Relaxed point defects in BaGeO3 (P212121)

Each is one defect in a periodic cell, named by the atoms that it adds and removes. Nearby atoms may have rearranged, and its site needn't be the most stable one. Unless it was free, the lattice is the bulk crystal's, which may come from another functional.

One interstitial Mg atom (Ba16Ge16MgO48, charge +2), loosely relaxed in r2SCAN:
81
Lattice="9.2501 -5.7348 0 -9.2501 -5.7348 0 0 0 -12.875" pbc="T T T"
O -1.241 -10.257 -12.167
O 3.241 -4.686 -12.248
O -5.968 -4.626 -12.11
O -1.455 -4.465 -12.05
Ge 1.451 -10.48 -11.901
O -8.067 -6.454 -11.857
Ge 1.43 -4.68 -11.907
Ge 6.212 -4.693 -11.88
O -3.457 -6.459 -11.82
Ge -3.244 -4.736 -11.832
O 1.108 -6.378 -11.687
O 5.922 -6.4 -11.707
Ba 3.564 -7.283 -11.195
Ba -5.665 -7.804 -11.057
Ba -1.145 -7.549 -11.073
Ba -0.987 -1.845 -11.023
O -3.41 -9.305 -10.61
O 1.192 -3.524 -10.638
O -3.906 -3.858 -10.452
O 1.507 -9.536 -10.415
Mg -5.807 -4.41 -9.9
O -5.874 -6.104 -8.89
O -1.179 -6.345 -8.695
O 8.026 -6.257 -8.717
O 3.373 -6.234 -8.702
O 3.437 -9.125 -8.188
Ba 1.104 -4.66 -8.246
Ba 5.61 -4.669 -8.215
Ba 0.784 -10.304 -7.994
O 3.415 -3.179 -8.036
Ba -3.3 -4.543 -7.934
Ge 3.088 -7.522 -7.572
Ge -6.161 -7.274 -7.593
O -1.048 -3.346 -7.615
O -1.383 -9.153 -7.459
Ge -1.561 -7.427 -7.386
Ge -1.438 -1.661 -7.42
O 1.316 -1.471 -7.178
O 1.318 -7.557 -7.125
O 6.009 -7.459 -7.13
O -3.347 -7.212 -7.127
O 3.657 -7.249 -5.886
O -5.668 -6.834 -5.904
O -0.982 -6.885 -5.759
O -0.955 -1.119 -5.766
Ge 0.829 -6.876 -5.493
Ge 5.413 -6.918 -5.5
Ge -3.896 -6.785 -5.456
Ge 0.851 -1.053 -5.458
O 1.196 -5.175 -5.413
O 5.608 -5.19 -5.377
O -8.143 -5.082 -5.224
O -3.559 -5.098 -5.183
Ba -1.36 -9.66 -4.583
Ba -1.209 -3.914 -4.569
Ba 3.348 -3.886 -4.617
Ba -5.937 -3.893 -4.453
O -3.623 -7.981 -4.227
O 1.101 -7.954 -4.161
O -3.468 -2.245 -4.178
O 1.156 -2.245 -4.232
O 3.503 -5.146 -2.307
O -5.795 -5.144 -2.156
O -1.263 -5.104 -2.188
O 8.171 -5.146 -2.235
Ba -3.423 -6.807 -1.806
Ba 1.213 -6.791 -1.797
Ba 5.89 -6.841 -1.804
Ba 1.24 -1.139 -1.788
O -1.145 -8.03 -1.161
O 3.47 -8.03 -1.065
O 3.506 -2.368 -1.087
O -1.145 -2.283 -1.062
Ge -0.789 -9.718 -0.982
Ge 3.837 -4.07 -0.986
Ge -5.48 -3.999 -0.891
Ge -0.941 -3.998 -0.887
O 0.867 -4.158 -0.656
O 5.631 -4.193 -0.65
O 1.008 -9.741 -0.598
O -3.686 -4.057 -0.569

One interstitial Mg atom (Ba16Ge16MgO48), loosely relaxed in r2SCAN:
81
Lattice="9.2501 -5.7348 0 -9.2501 -5.7348 0 0 0 -12.875" pbc="T T T"
O -1.356 -10.406 -12.384
O 3.16 -4.675 -12.251
O -5.964 -4.379 -12.15
Ge 6.125 -4.676 -12.005
O -1.471 -4.34 -12.009
O -3.473 -6.356 -11.884
O -7.973 -6.097 -11.768
Ge -3.267 -4.628 -11.807
Ge 1.378 -4.621 -11.827
Ge 1.354 -9.994 -11.745
O 5.822 -6.362 -11.651
O 1.052 -6.264 -11.371
Ba 3.473 -7.376 -11.267
Ba -5.759 -7.603 -11.217
Ba -0.882 -1.586 -11.196
Ba -1.183 -7.615 -11.14
O -3.441 -9.256 -10.733
O 1.204 -3.372 -10.625
O -3.854 -3.879 -10.318
O 1.914 -9.484 -10.01
Mg -5.639 -4.473 -9.614
O -5.675 -6.267 -8.816
O 3.452 -6.432 -8.734
O -1.169 -6.335 -8.697
O 8.12 -6.348 -8.732
Ba 5.629 -4.787 -8.392
Ba 1.145 -4.771 -8.345
Ba 0.833 -10.354 -7.95
Ba -3.122 -4.555 -7.836
O -5.629 -3.57 -7.767
O 3.461 -3.343 -7.762
O -1.399 -9.19 -7.717
Ge 3.169 -7.632 -7.511
Ge -1.565 -7.488 -7.455
Ge -6.038 -7.379 -7.504
O -0.892 -3.38 -7.42
Ge -1.322 -1.693 -7.388
O 1.384 -7.605 -7.133
O 6.116 -7.491 -7.127
O -3.326 -7.241 -7.092
O 1.429 -1.48 -7.143
O 3.715 -7.133 -5.861
O -0.957 -7.038 -5.813
O -5.597 -6.881 -5.812
O -0.847 -1.028 -5.778
Ge 0.84 -6.886 -5.539
Ge 5.491 -6.881 -5.533
O 1.144 -5.173 -5.507
O 5.699 -5.155 -5.489
Ge -3.82 -6.813 -5.395
Ge 0.962 -1.053 -5.428
O -8.018 -5.091 -5.162
O -3.457 -5.132 -5.122
Ba 3.375 -3.946 -4.714
Ba -1.297 -9.703 -4.635
Ba -1.137 -3.843 -4.478
Ba -5.875 -3.821 -4.376
O -3.544 -8.037 -4.199
O 1.151 -7.919 -4.191
O 1.204 -2.257 -4.203
O -3.382 -2.194 -4.202
O 3.311 -5.107 -2.362
O 7.799 -5.059 -2.356
O -5.56 -5.187 -2.17
O -1.331 -5.091 -2.15
Ba -3.414 -6.878 -1.78
Ba 1.15 -6.924 -1.771
Ba 5.885 -6.816 -1.794
Ba 1.28 -0.938 -1.762
O 0.992 -9.819 -1.517
O 3.475 -8.024 -1.338
O -1.082 -2.255 -1.153
Ge -0.737 -9.738 -1.135
O 3.407 -2.345 -1.08
O -1.194 -8.036 -1.018
Ge 3.669 -4.066 -1.022
Ge -5.465 -3.96 -0.935
Ge -0.971 -3.97 -0.867
O 5.454 -4.208 -0.737
O 0.816 -4.229 -0.605
O -3.663 -3.844 -0.505

One interstitial Mg atom (Ba16Ge16MgO48, charge +1, atomic moments summing to 0.7 μB), loosely relaxed in r2SCAN:
81
Lattice="9.2501 -5.7348 0 -9.2501 -5.7348 0 0 0 -12.875" pbc="T T T"
O -1.333 -10.29 -12.274
O 3.205 -4.673 -12.278
O -5.99 -4.448 -12.166
Ge 6.136 -4.675 -11.956
O -1.473 -4.365 -12.033
O -3.459 -6.391 -11.881
Ge 1.413 -4.651 -11.881
Ge 1.391 -10.204 -11.807
O -7.954 -6.261 -11.782
Ge -3.264 -4.662 -11.832
O 5.874 -6.383 -11.713
O 1.072 -6.337 -11.613
Ba 3.517 -7.354 -11.276
Ba -5.71 -7.695 -11.163
Ba -1.174 -7.588 -11.118
Ba -0.902 -1.683 -11.133
O -3.466 -9.28 -10.679
O 1.211 -3.473 -10.62
O -3.873 -3.876 -10.375
O 1.854 -9.427 -10.149
Mg -5.679 -4.447 -9.691
O -5.741 -6.225 -8.847
O -1.153 -6.357 -8.699
O 3.416 -6.386 -8.743
O 8.092 -6.33 -8.731
Ba 1.141 -4.735 -8.282
Ba 5.613 -4.749 -8.32
Ba 0.819 -10.34 -7.997
Ba -3.156 -4.558 -7.877
O -5.674 -3.537 -7.87
O 3.441 -3.292 -7.78
O -1.394 -9.195 -7.618
Ge 3.147 -7.606 -7.536
Ge -6.082 -7.333 -7.52
O -0.933 -3.368 -7.452
Ge -1.551 -7.48 -7.428
Ge -1.36 -1.68 -7.391
O 1.369 -7.603 -7.118
O 6.079 -7.472 -7.131
O -3.322 -7.234 -7.108
O 1.39 -1.453 -7.146
O 3.697 -7.156 -5.875
O -0.955 -7.013 -5.787
O -5.609 -6.819 -5.843
O -0.892 -1.034 -5.771
Ge 0.846 -6.906 -5.505
Ge 5.466 -6.888 -5.523
Ge -3.832 -6.801 -5.421
O 1.161 -5.195 -5.446
O 5.669 -5.162 -5.439
Ge 0.914 -1.032 -5.432
O -8.072 -5.068 -5.176
O -3.456 -5.124 -5.143
Ba 3.362 -3.905 -4.71
Ba -1.334 -9.679 -4.62
Ba -5.858 -3.865 -4.483
Ba -1.148 -3.859 -4.523
O -3.576 -8.016 -4.209
O 1.15 -7.954 -4.16
O -3.407 -2.209 -4.198
O 1.182 -2.236 -4.211
O 3.403 -5.102 -2.364
O 8.069 -5.116 -2.305
O -5.664 -5.143 -2.21
O -1.288 -5.078 -2.163
Ba -3.411 -6.808 -1.81
Ba 1.188 -6.801 -1.804
Ba 5.89 -6.809 -1.812
Ba 1.277 -1.009 -1.765
O 3.47 -8 -1.247
O -1.149 -8.025 -1.139
O 3.464 -2.334 -1.092
O -1.109 -2.241 -1.121
Ge -0.752 -9.723 -1.045
Ge 3.752 -4.048 -1.032
O 1.045 -9.831 -0.861
Ge -5.485 -3.957 -0.948
Ge -0.952 -3.956 -0.879
O 5.539 -4.189 -0.721
O 0.845 -4.151 -0.632
O -3.686 -3.922 -0.546
